Relaxed structures from a DFT study of the aqueous cleavage of the Si-O bond of Si(OSiH3)3-OH (a cluster model of SiO2) by HF2⁻ with NH4⁺; 3 further explicit waters, its parts already together

They can include metastable forms and fragments. Learned potentials proposed many of the starting structures.

The reactants' complex (2 F, 21 H, 1 N, 7 O and 4 Si atoms, singlet), relaxed in B3LYP-D4 in a continuum of water:
35
pbc="F F F"
Si -2.341 1.926 1.835
O -1.577 1.886 0.376
Si -0.508 1.247 -0.654
O -0.571 2.051 -2.057
Si -1.309 3.149 -3.042
O -0.889 -0.319 -0.948
Si -1.369 -1.266 -2.228
O 0.96 1.327 0.033
F 1.697 -2.601 -1.521
F 1.603 -3.351 0.663
N -0.45 -1.856 1.59
O 1.086 0.315 2.614
O 2.894 -0.247 -0.728
O 3.169 -1.412 1.777
H -2.606 0.543 2.298
H -3.616 2.656 1.662
H -1.486 2.627 2.822
H -2.342 3.891 -2.28
H -1.937 2.428 -4.173
H -0.283 4.087 -3.551
H -0.387 -1.175 -3.331
H -2.691 -0.796 -2.706
H -1.477 -2.65 -1.723
H 1.708 0.741 -0.318
H 1.647 -2.967 -0.531
H -0.859 -1.43 0.746
H -1.18 -2.327 2.133
H 1.063 0.852 1.79
H 0.291 -2.535 1.291
H 0.998 0.94 3.349
H -0.008 -1.1 2.152
H 2.478 -1.016 -1.173
H 3.135 -0.609 0.16
H 2.644 -2.181 1.461
H 2.511 -0.83 2.213

The products' complex (2 F, 21 H, 1 N, 7 O and 4 Si atoms, singlet), relaxed in B3LYP-D4 in a continuum of water:
35
pbc="F F F"
Si 0.07 -3.483 1.225
O -0.284 -2.016 0.538
Si 0.612 -1.031 -0.475
O 1.564 0.17 0.198
Si 3.152 0.171 0.674
O 0.567 -1.248 -2.118
Si 1.436 -2.154 -3.185
O -2.651 1.918 -1.15
F 1.958 -2.147 -0.353
F -0.694 0.061 -0.565
N 0.118 2.549 0.908
O -2.621 -0.893 1.618
O -0.76 3.899 -1.461
O -2.535 1.822 1.654
H 1.213 -3.386 2.162
H 0.343 -4.512 0.195
H -1.141 -3.871 1.987
H 3.393 -0.787 1.778
H 3.416 1.545 1.165
H 4.059 -0.12 -0.46
H 2.869 -1.773 -3.183
H 1.31 -3.603 -2.896
H 0.872 -1.884 -4.53
H -2.019 1.174 -1.169
H 0.675 3.083 1.58
H 0.617 1.675 0.649
H -0.809 2.308 1.319
H -0.048 3.117 0.049
H -2.675 -1.354 2.469
H -1.801 -1.234 1.195
H -2.805 2.029 -0.186
H -0.24 3.724 -2.26
H -1.491 3.232 -1.478
H -3.074 2.185 2.372
H -2.596 0.834 1.734

An intermediate (2 F, 21 H, 1 N, 7 O and 4 Si atoms, singlet), relaxed in B3LYP-D4 in a continuum of water:
35
pbc="F F F"
Si -2.439 1.511 3.161
O -1.67 1.227 1.75
Si -0.441 0.144 1.16
O 0.493 1.432 0.596
Si 0.163 3.055 0.744
O -1.491 -0.533 0.034
Si -3.058 -0.123 -0.312
O -0.228 -0.49 2.695
F 1.112 0.477 -3.295
F 0.786 -0.956 0.568
N -0.167 -1.792 -2.172
O 2.373 1.025 -1.34
O 2.059 -3.492 -1.674
O 3.248 -1.379 -0.336
H -3.446 2.577 2.922
H -3.149 0.306 3.665
H -1.51 1.981 4.222
H -1.056 3.45 0.004
H 0.066 3.48 2.159
H 1.327 3.738 0.128
H -3.464 -1.03 -1.415
H -3.963 -0.348 0.839
H -3.178 1.275 -0.784
H 0.44 -1.188 2.747
H 2.436 -1.269 0.205
H 0.608 -2.467 -1.982
H -0.887 -2.245 -2.743
H -0.588 -1.452 -1.284
H 0.219 -0.978 -2.685
H 1.712 1.147 -0.61
H 1.673 0.726 -2.448
H 2.519 -3.738 -2.491
H 2.639 -2.823 -1.241
H 3.981 -1.469 0.292
H 2.882 0.222 -1.075

An intermediate (2 F, 21 H, 1 N, 7 O and 4 Si atoms, singlet), relaxed in B3LYP-D4 in a continuum of water:
35
pbc="F F F"
Si -1.047 -2.911 0.402
O -0.589 -1.353 0.053
Si -1.513 0.005 -0.247
O -2.158 0.795 1.056
Si -3.578 0.697 1.888
O -1.649 0.556 -1.798
Si -2.658 0.242 -3.063
O -0.038 1.085 -0.081
F 1.721 1.191 -1.813
F -2.942 -0.967 -0.417
N 3.596 2.026 -0.156
O 2.058 -1.316 -0.987
O 3.4 -0.478 1.199
O 1.277 0.913 2.187
H 0.202 -3.627 0.751
H -1.669 -3.571 -0.769
H -1.973 -2.947 1.557
H -4.735 1.012 1.016
H -3.504 1.703 2.975
H -3.761 -0.647 2.487
H -4.053 0.634 -2.749
H -2.174 1.053 -4.206
H -2.619 -1.192 -3.438
H 0.657 1.127 -0.841
H 2.055 0.34 1.974
H 3.25 2.79 0.433
H 4.468 2.32 -0.607
H 2.866 1.769 -0.883
H 3.764 1.185 0.432
H 0.454 1.026 0.796
H 2.026 -0.427 -1.42
H 2.974 -0.921 0.416
H 3.973 -1.135 1.621
H 1.157 -1.398 -0.612
H 0.763 0.42 2.844
